Relaxed surfaces of Nd3CuO (Cmcm)

Miller indices refer to the conventional cell with roughly a = 3.8 Å, b = 12.4 Å, c = 9.8 Å. A slab's termination, or an adsorbate's site, needn't be the most stable one. Unless it was free, the lattice is the bulk crystal's, which may come from another functional.

A (010) slab (4 Cu, 12 Nd and 4 O atoms), relaxed in RPBE:
20
Lattice="3.8064 0 0 0 9.9225 0 0 0 28.1392" pbc="T T F"
O 0 5.359 8.188
Nd 0 7.534 8.819
Nd 1.903 4.396 8.998
Nd 1.903 0.785 9.724
Cu 0 2.616 10.919
Cu 1.903 7.313 10.973
Nd 0 5.335 12.378
Nd 0 9.174 12.444
Nd 1.903 2.263 13.31
O 1.903 4.806 13.92
O 1.903 9.767 14.219
Nd 1.903 7.224 14.829
Nd 0 4.213 15.695
Nd 0 0.373 15.761
Cu 1.903 2.352 17.167
Cu 0 7.577 17.22
Nd 1.903 5.746 18.416
Nd 1.903 9.357 19.141
Nd 0 2.573 19.32
O 0 0.398 19.951

A (010) slab with N added as an adsorbate (8 Cu, 1 N, 24 Nd and 8 O atoms), relaxed in RPBE with the first 28 atoms held:
41
Lattice="7.6128 0 0 0 9.9225 0 0 0 28.1392" pbc="T T F"
O 0 5.359 6.938
O 3.806 5.359 6.938
Nd 0 7.534 7.569
Nd 3.806 7.534 7.569
Nd 1.903 4.396 7.748
Nd 5.71 4.396 7.748
Nd 1.903 0.785 8.474
Nd 5.71 0.785 8.474
Cu 0 2.616 9.669
Cu 3.806 2.616 9.669
Cu 1.903 7.313 9.723
Cu 5.71 7.313 9.723
Nd 0 5.335 11.128
Nd 3.806 5.335 11.128
Nd 0 9.174 11.194
Nd 3.806 9.174 11.194
Nd 1.903 2.263 12.06
Nd 5.71 2.263 12.06
O 1.903 4.806 12.67
O 5.71 4.806 12.67
O 1.903 9.767 12.969
O 5.71 9.767 12.969
Nd 1.903 7.224 13.579
Nd 5.71 7.224 13.579
Nd 0 4.213 14.445
Nd 3.806 4.213 14.445
Nd 0 0.373 14.511
Nd 3.806 0.373 14.511
Cu 1.903 2.268 15.914
Cu 5.71 2.403 15.953
Cu 0.034 7.52 15.951
Cu 3.773 7.52 15.951
Nd 5.71 5.685 17.043
Nd 1.903 5.581 17.407
Nd 1.903 9.3 17.871
Nd 5.71 9.255 17.899
Nd 0.056 2.515 18.322
Nd 3.751 2.515 18.322
N 1.903 3.746 18.723
O 0 0.242 18.755
O 3.806 0.242 18.755

A (010) slab with N added as an adsorbate (8 Cu, 1 N, 24 Nd and 8 O atoms), relaxed in RPBE with the first 28 atoms held:
41
Lattice="7.6128 0 0 0 9.9225 0 0 0 28.1392" pbc="T T F"
O 0 5.359 6.938
O 3.806 5.359 6.938
Nd 0 7.534 7.569
Nd 3.806 7.534 7.569
Nd 1.903 4.396 7.748
Nd 5.71 4.396 7.748
Nd 1.903 0.785 8.474
Nd 5.71 0.785 8.474
Cu 0 2.616 9.669
Cu 3.806 2.616 9.669
Cu 1.903 7.313 9.723
Cu 5.71 7.313 9.723
Nd 0 5.335 11.128
Nd 3.806 5.335 11.128
Nd 0 9.174 11.194
Nd 3.806 9.174 11.194
Nd 1.903 2.263 12.06
Nd 5.71 2.263 12.06
O 1.903 4.806 12.67
O 5.71 4.806 12.67
O 1.903 9.767 12.969
O 5.71 9.767 12.969
Nd 1.903 7.224 13.579
Nd 5.71 7.224 13.579
Nd 0 4.213 14.445
Nd 3.806 4.213 14.445
Nd 0 0.373 14.511
Nd 3.806 0.373 14.511
Cu 0 7.588 15.819
Cu 1.94 2.369 15.907
Cu 5.674 2.37 15.907
Cu 3.806 7.422 15.966
Nd 1.777 5.719 17.344
Nd 5.836 5.719 17.343
N 0 7.164 17.825
Nd 0.001 2.444 18.016
Nd 1.822 9.141 17.951
Nd 5.793 9.141 17.951
Nd 3.807 2.362 18.102
O 3.807 0.193 18.67
O 0.001 0.337 18.762

A (010) slab with C added as an adsorbate (1 C, 8 Cu, 24 Nd and 8 O atoms), relaxed in RPBE with the first 28 atoms held:
41
Lattice="7.6128 0 0 0 9.9225 0 0 0 28.1392" pbc="T T F"
O 0 5.359 6.938
O 3.806 5.359 6.938
Nd 0 7.534 7.569
Nd 3.806 7.534 7.569
Nd 1.903 4.396 7.748
Nd 5.71 4.396 7.748
Nd 1.903 0.785 8.474
Nd 5.71 0.785 8.474
Cu 0 2.616 9.669
Cu 3.806 2.616 9.669
Cu 1.903 7.313 9.723
Cu 5.71 7.313 9.723
Nd 0 5.335 11.128
Nd 3.806 5.335 11.128
Nd 0 9.174 11.194
Nd 3.806 9.174 11.194
Nd 1.903 2.263 12.06
Nd 5.71 2.263 12.06
O 1.903 4.806 12.67
O 5.71 4.806 12.67
O 1.903 9.767 12.969
O 5.71 9.767 12.969
Nd 1.903 7.224 13.579
Nd 5.71 7.224 13.579
Nd 0 4.213 14.445
Nd 3.806 4.213 14.445
Nd 0 0.373 14.511
Nd 3.806 0.373 14.511
Cu 1.914 2.369 15.914
Cu 5.698 2.369 15.914
Cu 0 7.537 15.851
Cu 3.807 7.472 15.923
Nd 1.885 5.676 17.352
Nd 5.729 5.676 17.352
C 0 7.062 17.805
Nd 1.824 9.119 17.996
Nd 5.787 9.119 17.996
Nd 3.806 2.314 18.111
Nd 0 2.449 18.062
O 3.806 0.169 18.738
O 7.612 0.341 18.759

A (010) slab with O added as an adsorbate (8 Cu, 24 Nd and 9 O atoms), relaxed in RPBE with the first 28 atoms held:
41
Lattice="7.6128 0 0 0 9.9225 0 0 0 28.1392" pbc="T T F"
O 0 5.359 6.938
O 3.806 5.359 6.938
Nd 0 7.534 7.569
Nd 3.806 7.534 7.569
Nd 1.903 4.396 7.748
Nd 5.71 4.396 7.748
Nd 1.903 0.785 8.474
Nd 5.71 0.785 8.474
Cu 0 2.616 9.669
Cu 3.806 2.616 9.669
Cu 1.903 7.313 9.723
Cu 5.71 7.313 9.723
Nd 0 5.335 11.128
Nd 3.806 5.335 11.128
Nd 0 9.174 11.194
Nd 3.806 9.174 11.194
Nd 1.903 2.263 12.06
Nd 5.71 2.263 12.06
O 1.903 4.806 12.67
O 5.71 4.806 12.67
O 1.903 9.767 12.969
O 5.71 9.767 12.969
Nd 1.903 7.224 13.579
Nd 5.71 7.224 13.579
Nd 0 4.213 14.445
Nd 3.806 4.213 14.445
Nd 0 0.373 14.511
Nd 3.806 0.373 14.511
Cu 1.853 2.34 15.877
Cu 5.76 2.34 15.877
Cu 0 7.537 15.953
Cu 3.806 7.549 15.96
Nd 1.821 5.734 17.392
Nd 5.792 5.734 17.392
Nd 3.806 2.54 17.925
Nd 1.902 9.354 17.894
Nd 5.711 9.354 17.894
Nd 0 2.564 18.103
O 0 4.864 18.4
O 3.806 0.41 18.675
O 0 0.3 18.755

A (010) slab with H added as an adsorbate (8 Cu, 1 H, 24 Nd and 8 O atoms), relaxed in RPBE with the first 28 atoms held:
41
Lattice="7.6128 0 0 0 9.9225 0 0 0 28.1392" pbc="T T F"
O 0 5.359 6.938
O 3.806 5.359 6.938
Nd 0 7.534 7.569
Nd 3.806 7.534 7.569
Nd 1.903 4.396 7.748
Nd 5.71 4.396 7.748
Nd 1.903 0.785 8.474
Nd 5.71 0.785 8.474
Cu 0 2.616 9.669
Cu 3.806 2.616 9.669
Cu 1.903 7.313 9.723
Cu 5.71 7.313 9.723
Nd 0 5.335 11.128
Nd 3.806 5.335 11.128
Nd 0 9.174 11.194
Nd 3.806 9.174 11.194
Nd 1.903 2.263 12.06
Nd 5.71 2.263 12.06
O 1.903 4.806 12.67
O 5.71 4.806 12.67
O 1.903 9.767 12.969
O 5.71 9.767 12.969
Nd 1.903 7.224 13.579
Nd 5.71 7.224 13.579
Nd 0 4.213 14.445
Nd 3.806 4.213 14.445
Nd 0 0.373 14.511
Nd 3.806 0.373 14.511
Cu 1.946 2.341 15.905
Cu 5.667 2.341 15.905
Cu 0 7.499 15.968
Cu 3.806 7.564 15.964
Nd 1.994 5.709 17.272
Nd 5.618 5.709 17.272
Nd 1.914 9.34 17.867
Nd 5.699 9.34 17.867
Nd 0 2.526 17.985
Nd 3.806 2.585 18.123
H 3.806 4.932 18.626
O 0 0.37 18.67
O 3.806 0.36 18.704

A (010) slab with H added as an adsorbate (8 Cu, 1 H, 24 Nd and 8 O atoms), relaxed in RPBE with the first 28 atoms held:
41
Lattice="7.6128 0 0 0 9.9225 0 0 0 28.1392" pbc="T T F"
O 0 5.359 6.938
O 3.806 5.359 6.938
Nd 0 7.534 7.569
Nd 3.806 7.534 7.569
Nd 1.903 4.396 7.748
Nd 5.71 4.396 7.748
Nd 1.903 0.785 8.474
Nd 5.71 0.785 8.474
Cu 0 2.616 9.669
Cu 3.806 2.616 9.669
Cu 1.903 7.313 9.723
Cu 5.71 7.313 9.723
Nd 0 5.335 11.128
Nd 3.806 5.335 11.128
Nd 0 9.174 11.194
Nd 3.806 9.174 11.194
Nd 1.903 2.263 12.06
Nd 5.71 2.263 12.06
O 1.903 4.806 12.67
O 5.71 4.806 12.67
O 1.903 9.767 12.969
O 5.71 9.767 12.969
Nd 1.903 7.224 13.579
Nd 5.71 7.224 13.579
Nd 0 4.213 14.445
Nd 3.806 4.213 14.445
Nd 0 0.373 14.511
Nd 3.806 0.373 14.511
Cu 1.885 2.362 15.922
Cu 5.728 2.362 15.922
Cu 0 7.526 15.969
Cu 3.806 7.584 15.95
Nd 1.935 5.707 17.148
Nd 5.677 5.707 17.148
H 3.806 7.389 17.757
Nd 1.908 9.303 17.91
Nd 5.705 9.303 17.91
Nd 0 2.534 18.099
Nd 3.806 2.538 18.054
O 0 0.347 18.704
O 3.806 0.369 18.7

A (010) slab with OH added as an adsorbate (8 Cu, 1 H, 24 Nd and 9 O atoms), relaxed in RPBE with the first 28 atoms held:
42
Lattice="7.6128 0 0 0 9.9225 0 0 0 28.1392" pbc="T T F"
O 0 5.359 6.938
O 3.806 5.359 6.938
Nd 0 7.534 7.569
Nd 3.806 7.534 7.569
Nd 1.903 4.396 7.748
Nd 5.71 4.396 7.748
Nd 1.903 0.785 8.474
Nd 5.71 0.785 8.474
Cu 0 2.616 9.669
Cu 3.806 2.616 9.669
Cu 1.903 7.313 9.723
Cu 5.71 7.313 9.723
Nd 0 5.335 11.128
Nd 3.806 5.335 11.128
Nd 0 9.174 11.194
Nd 3.806 9.174 11.194
Nd 1.903 2.263 12.06
Nd 5.71 2.263 12.06
O 1.903 4.806 12.67
O 5.71 4.806 12.67
O 1.903 9.767 12.969
O 5.71 9.767 12.969
Nd 1.903 7.224 13.579
Nd 5.71 7.224 13.579
Nd 0 4.213 14.445
Nd 3.806 4.213 14.445
Nd 0 0.373 14.511
Nd 3.806 0.373 14.511
Cu 5.709 2.333 15.902
Cu 1.903 2.36 15.923
Cu 3.835 7.563 15.95
Cu 7.584 7.563 15.95
Nd 1.903 5.732 17.053
Nd 5.71 5.715 17.258
Nd 1.903 9.322 17.895
Nd 5.71 9.342 17.854
Nd 3.849 2.562 18.128
Nd 7.57 2.563 18.127
O 3.807 0.373 18.694
O 7.612 0.374 18.693
O 5.709 3.976 19.092
H 5.71 4.335 19.997

A (010) slab with OH added as an adsorbate (8 Cu, 1 H, 24 Nd and 9 O atoms), relaxed in RPBE with the first 28 atoms held:
42
Lattice="7.6128 0 0 0 9.9225 0 0 0 28.1392" pbc="T T F"
O 0 5.359 6.938
O 3.806 5.359 6.938
Nd 0 7.534 7.569
Nd 3.806 7.534 7.569
Nd 1.903 4.396 7.748
Nd 5.71 4.396 7.748
Nd 1.903 0.785 8.474
Nd 5.71 0.785 8.474
Cu 0 2.616 9.669
Cu 3.806 2.616 9.669
Cu 1.903 7.313 9.723
Cu 5.71 7.313 9.723
Nd 0 5.335 11.128
Nd 3.806 5.335 11.128
Nd 0 9.174 11.194
Nd 3.806 9.174 11.194
Nd 1.903 2.263 12.06
Nd 5.71 2.263 12.06
O 1.903 4.806 12.67
O 5.71 4.806 12.67
O 1.903 9.767 12.969
O 5.71 9.767 12.969
Nd 1.903 7.224 13.579
Nd 5.71 7.224 13.579
Nd 0 4.213 14.445
Nd 3.806 4.213 14.445
Nd 0 0.373 14.511
Nd 3.806 0.373 14.511
Cu 5.709 2.333 15.892
Cu 1.908 2.39 15.903
Cu 0.05 7.54 15.938
Cu 3.742 7.547 15.958
Nd 5.705 5.731 17.102
Nd 1.898 5.787 17.404
Nd 5.715 9.375 17.811
Nd 0.001 2.556 18.045
Nd 3.814 2.559 18.055
Nd 1.91 9.256 18.16
O 3.85 0.401 18.725
O 7.582 0.394 18.729
O 1.909 7.193 19.328
H 1.388 6.956 20.11
